Relaxed crystal structures

ZrSnSiO6 (P-31c), relaxed in r2SCAN+rVV10:
{"group": "P-31c", "cell": {"a": 5.031, "c": 8.652}, "sites": [["Zr", "2c", "1/3", "2/3", 0.25], ["Sn", "2b", 0, 0, 0], ["Si", "2d", "2/3", "1/3", 0.25], ["O", "12i", 0.0422, 0.3672, 0.6328]]}

ZrSnSiO6 (C2/m), relaxed in r2SCAN+rVV10:
{"group": "C2/m", "cell": {"a": 9.007, "b": 6.535, "c": 14.697, "beta": 111.69}, "sites": [["Zr", "4i", 0.3334, 0, 0.292], ["Zr", "4i", 0.328, 0, 0.0397], ["Si", "4i", 0.6492, 0, 0.2005], ["Si", "4i", 0.9972, 0, 0.123], ["Sn", "4i", 0.9571, 0, 0.35], ["Sn", "4f", 0.25, 0.25, 0.5], ["O", "8j", 0.2654, 0.3117, 0.2574], ["O", "4i", 0.0504, 0, 0.2413], ["O", "4i", 0.1746, 0, 0.1195], ["O", "4i", 0.4739, 0, 0.2058], ["O", "4i", 0.6011, 0, 0.0837], ["O", "8j", 0.878, 0.1847, 0.0651], ["O", "8j", 0.5295, 0.2131, 0.3923], ["O", "4i", 0.2722, 0, 0.4172], ["O", "4i", 0.8349, 0, 0.4455]]}

ZrSnSiO6 (Cm), relaxed in r2SCAN+rVV10:
{"group": "Cm", "cell": {"a": 9.076, "b": 6.635, "c": 18.511, "beta": 132}, "sites": [["Sn", "2a", 0, 0, 0.003], ["Zr", "2a", -0.0259, 0.5, 0.0767], ["Si", "2a", -0.0445, 0, 0.1526], ["Si", "2a", -0.0229, 0.5, 0.2404], ["Zr", "2a", -0.024, 0, 0.3251], ["Zr", "2a", -0.0571, 0.5, 0.3855], ["Si", "2a", -0.0342, 0, 0.4812], ["Si", "2a", -0.0116, 0.5, 0.5736], ["Zr", "2a", -0.0986, 0, 0.6204], ["Sn", "2a", -0.0448, 0.5, 0.7204], ["Sn", "2a", -0.0469, 0, 0.8168], ["Sn", "2a", -0.0918, 0.5, 0.8763], ["O", "4b", -0.0271, 0.309, 0.9772], ["O", "4b", -0.0421, 0.1813, 0.0942], ["O", "2a", 0.7944, 0.5, 0.1241], ["O", "2a", 0.1552, 0.5, 0.2404], ["O", "2a", 0.7826, 0, 0.156], ["O", "2a", 0.1409, 0, 0.2708], ["O", "4b", -0.0319, 0.3152, 0.2952], ["O", "4b", -0.0415, 0.1833, 0.4202], ["O", "2a", 0.7748, 0.5, 0.4538], ["O", "2a", 0.1004, 0.5, 0.528], ["O", "2a", 0.7762, 0, 0.4732], ["O", "2a", 0.1392, 0, 0.6026], ["O", "4b", -0.0516, 0.314, 0.6245], ["O", "2a", 0.75, 0, 0.6754], ["O", "2a", 0.1164, 0, 0.775], ["O", "4b", -0.0539, 0.3093, 0.8045], ["O", "2a", 0.7587, 0, 0.8377], ["O", "2a", 0.162, 0, 0.9586]]}

ZrSnSiO6 (C2/m), relaxed in r2SCAN+rVV10:
{"group": "C2/m", "cell": {"a": 9.007, "b": 6.544, "c": 28.083, "beta": 102.94}, "sites": [["Zr", "4i", 0.3201, 0, 0.0201], ["Zr", "4i", 0.245, 0, 0.1419], ["Zr", "4i", 0.883, 0, 0.1817], ["Zr", "4i", 0.8238, 0, 0.3077], ["Si", "4i", 0.9633, 0, 0.0607], ["Si", "4i", 0.6018, 0, 0.101], ["Si", "4i", 0.5312, 0, 0.2231], ["Si", "4i", 0.1627, 0, 0.2616], ["Sn", "4i", 0.4318, 0, 0.3356], ["Sn", "8j", 0.6886, 0.2567, 0.4113], ["Sn", "2c", 0, 0, 0.5], ["Sn", "2d", 0, 0.5, 0.5], ["O", "8j", 0.8616, 0.1848, 0.0315], ["O", "8j", 0.2037, 0.3149, 0.13], ["O", "4i", 0.5822, 0, 0.0423], ["O", "4i", 0.9819, 0, 0.1193], ["O", "4i", 0.1432, 0, 0.0599], ["O", "4i", 0.4223, 0, 0.1022], ["O", "8j", 0.7651, 0.3113, 0.2893], ["O", "4i", 0.5561, 0, 0.2823], ["O", "4i", 0.7094, 0, 0.2213], ["O", "4i", 0.9865, 0, 0.2648], ["O", "4i", 0.1429, 0, 0.2032], ["O", "8j", 0.4262, 0.1844, 0.1944], ["O", "8j", 0.9947, 0.2164, 0.3573], ["O", "4i", 0.7354, 0, 0.3717], ["O", "4i", 0.2826, 0, 0.3816], ["O", "8j", 0.878, 0.2477, 0.4662], ["O", "4i", 0.6091, 0, 0.4435], ["O", "4i", 0.1188, 0, 0.4472]]}

ZrSnSiO6 (Pmna), relaxed in r2SCAN+rVV10:
{"group": "Pmna", "cell": {"a": 6.527, "b": 19.661, "c": 6.282}, "sites": [["Zr", "4h", 0, 0.0828, 0.1246], ["Zr", "4h", 0, 0.2479, 0.8769], ["Sn", "4g", 0.25, 0.5838, 0.25], ["Sn", "4h", 0, 0.4139, 0.231], ["Si", "4h", 0, 0.0825, 0.6248], ["Si", "4h", 0, 0.2474, 0.3797], ["O", "4h", 0, 0.0209, 0.8001], ["O", "4h", 0, 0.1439, 0.801], ["O", "4h", 0, 0.1871, 0.2005], ["O", "4h", 0, 0.3101, 0.2095], ["O", "4h", 0, 0.3498, 0.7811], ["O", "4h", 0, 0.4822, 0.766], ["O", "8i", 0.1858, 0.0828, 0.4497], ["O", "8i", 0.1873, 0.2468, 0.5519], ["O", "8i", 0.2355, 0.4146, 0.4412]]}

ZrSnSiO6 (P21/c), relaxed in r2SCAN+rVV10:
{"group": "P2_1/c", "cell": {"a": 5.432, "b": 13.861, "c": 5.529, "beta": 106.82}, "sites": [["Zr", "4e", 0.5604, 0.13, 0.9233], ["Si", "4e", 0.1971, 0.037, 0.3033], ["Sn", "4e", 0.9833, 0.189, 0.535], ["O", "4e", 0.9242, 0.0928, 0.1938], ["O", "4e", 0.2908, 0.0895, 0.579], ["O", "4e", 0.8084, 0.0797, 0.6762], ["O", "4e", 0.3905, 0.0465, 0.1347], ["O", "4e", 0.6977, 0.2454, 0.2411], ["O", "4e", 0.2138, 0.2215, 0.8806]]}

ZrSnSiO6 (Cccm), relaxed in r2SCAN+rVV10:
{"group": "Cccm", "cell": {"a": 6.315, "b": 19.636, "c": 6.512}, "sites": [["Zr", "8l", 0.1256, 0.1681, 0], ["Sn", "4a", 0, 0, 0.25], ["Sn", "4d", 0, 0.5, 0], ["Si", "8l", 0.1304, 0.6678, 0], ["O", "8g", 0.308, 0, 0.25], ["O", "8l", 0.0223, 0.0668, 0], ["O", "8l", 0.0329, 0.3961, 0], ["O", "8l", 0.0507, 0.2725, 0], ["O", "16m", 0.1979, 0.1696, 0.3122]]}

ZrSnSiO6 (Pna21), relaxed in r2SCAN+rVV10:
{"group": "Pna2_1", "cell": {"a": 9.611, "b": 4.913, "c": 9.226}, "sites": [["Zr", "4a", 0.1513, 0.8905, 0.078], ["Sn", "4a", 0.1361, 0.8854, 0.4269], ["Si", "4a", 0.9441, 0.3944, 0.2566], ["O", "4a", 0.0211, 0.6941, 0.2612], ["O", "4a", 0.7739, 0.4576, 0.2569], ["O", "4a", 0.989, 0.225, 0.1095], ["O", "4a", 0.9937, 0.2097, 0.3991], ["O", "4a", 0.2418, 0.5462, 0.0717], ["O", "4a", 0.2398, 0.5474, 0.4296]]}

ZrSnSiO6 (C2/m), relaxed in r2SCAN+rVV10:
{"group": "C2/m", "cell": {"a": 9.007, "b": 6.543, "c": 27.415, "beta": 93.74}, "sites": [["Zr", "4i", 0.3101, 0, 0.0201], ["Zr", "4i", 0.1741, 0, 0.1419], ["Zr", "4i", 0.7923, 0, 0.1818], ["Zr", "4i", 0.6699, 0, 0.3078], ["Si", "4i", 0.933, 0, 0.0607], ["Si", "4i", 0.5513, 0, 0.101], ["Si", "4i", 0.4197, 0, 0.2231], ["Si", "4i", 0.0321, 0, 0.2618], ["Sn", "4i", 0.2645, 0, 0.3358], ["Sn", "8j", 0.4829, 0.2562, 0.4114], ["Sn", "4i", 0.7541, 0, 0.502], ["O", "8j", 0.8459, 0.1849, 0.0315], ["O", "8j", 0.1388, 0.3149, 0.1301], ["O", "4i", 0.5611, 0, 0.0423], ["O", "4i", 0.9223, 0, 0.1194], ["O", "4i", 0.1133, 0, 0.0599], ["O", "4i", 0.3713, 0, 0.1022], ["O", "8j", 0.6204, 0.3115, 0.2896], ["O", "4i", 0.4146, 0, 0.2824], ["O", "4i", 0.5988, 0, 0.2215], ["O", "4i", 0.8543, 0, 0.2648], ["O", "4i", 0.0416, 0, 0.2033], ["O", "8j", 0.3292, 0.1844, 0.1944], ["O", "8j", 0.8162, 0.2157, 0.3574], ["O", "4i", 0.5493, 0, 0.3715], ["O", "4i", 0.0925, 0, 0.3823], ["O", "8j", 0.6447, 0.241, 0.4663], ["O", "4i", 0.3836, 0, 0.442], ["O", "4i", 0.8985, 0, 0.4485]]}

ZrSnSiO6 (Imma), relaxed in r2SCAN+rVV10:
{"group": "Imma", "cell": {"a": 6.518, "b": 19.645, "c": 6.288}, "sites": [["Zr", "8h", 0, 0.082, 0.1226], ["Sn", "4c", 0.25, 0.25, 0.25], ["Sn", "4e", 0, 0.25, 0.7763], ["Si", "8h", 0, 0.083, 0.621], ["O", "8h", 0, 0.0225, 0.8002], ["O", "8h", 0, 0.1456, 0.7914], ["O", "8h", 0, 0.1839, 0.216], ["O", "8i", 0.2297, 0.25, 0.5588], ["O", "16j", 0.1872, 0.0816, 0.4484]]}

ZrSnSiO6 (C2/m), relaxed in r2SCAN:
{"group": "C2/m", "cell": {"a": 9.028, "b": 6.557, "c": 27.47, "beta": 93.8}, "sites": [["Zr", "4i", 0.3101, 0, 0.0201], ["Zr", "4i", 0.1736, 0, 0.1419], ["Zr", "4i", 0.7917, 0, 0.1817], ["Zr", "4i", 0.6691, 0, 0.3077], ["Si", "4i", 0.9328, 0, 0.0607], ["Si", "4i", 0.5509, 0, 0.101], ["Si", "4i", 0.4191, 0, 0.223], ["Si", "4i", 0.0313, 0, 0.2617], ["Sn", "4i", 0.2636, 0, 0.3357], ["Sn", "8j", 0.4826, 0.2562, 0.4114], ["Sn", "4i", 0.7537, 0, 0.5019], ["O", "8j", 0.8458, 0.1846, 0.0315], ["O", "8j", 0.1383, 0.3152, 0.13], ["O", "4i", 0.5608, 0, 0.0423], ["O", "4i", 0.9222, 0, 0.1193], ["O", "4i", 0.1129, 0, 0.06], ["O", "4i", 0.3711, 0, 0.1021], ["O", "8j", 0.6197, 0.3118, 0.2895], ["O", "4i", 0.414, 0, 0.2822], ["O", "4i", 0.598, 0, 0.2214], ["O", "4i", 0.8538, 0, 0.2647], ["O", "4i", 0.0408, 0, 0.2033], ["O", "8j", 0.3287, 0.1842, 0.1943], ["O", "8j", 0.8159, 0.2168, 0.3574], ["O", "4i", 0.5494, 0, 0.3714], ["O", "4i", 0.0918, 0, 0.3822], ["O", "8j", 0.6448, 0.2415, 0.4663], ["O", "4i", 0.3841, 0, 0.4421], ["O", "4i", 0.8979, 0, 0.4483]]}

ZrSnSiO6 (P2/c), relaxed in r2SCAN:
{"group": "P2/c", "cell": {"a": 5.606, "b": 29.901, "c": 5.611, "beta": 115.33}, "sites": [["Zr", "2e", 0, 0.0388, 0.25], ["Zr", "2e", 0, 0.726, 0.25], ["Zr", "2f", 0.5, 0.1165, 0.25], ["Zr", "2f", 0.5, 0.8063, 0.25], ["Sn", "2e", 0, 0.3403, 0.25], ["Sn", "2e", 0, 0.5275, 0.25], ["Sn", "2f", 0.5, 0.4328, 0.25], ["Sn", "2f", 0.5, 0.6238, 0.25], ["Si", "2e", 0, 0.1948, 0.25], ["Si", "2e", 0, 0.8837, 0.25], ["Si", "2f", 0.5, 0.2689, 0.25], ["Si", "2f", 0.5, 0.9611, 0.25], ["O", "4g", 0.0878, 0.0877, 0.0209], ["O", "4g", 0.0895, 0.2236, 0.5205], ["O", "4g", 0.2082, 0.4794, 0.1558], ["O", "4g", 0.2084, 0.3277, 0.6529], ["O", "4g", 0.2294, 0.0102, 0.6626], ["O", "4g", 0.231, 0.2974, 0.1606], ["O", "4g", 0.2702, 0.1658, 0.3361], ["O", "4g", 0.2706, 0.1449, 0.8373], ["O", "4g", 0.29, 0.4251, 0.8435], ["O", "4g", 0.2912, 0.3859, 0.348], ["O", "4g", 0.41, 0.2425, 0.9743], ["O", "4g", 0.4123, 0.0675, 0.4793]]}
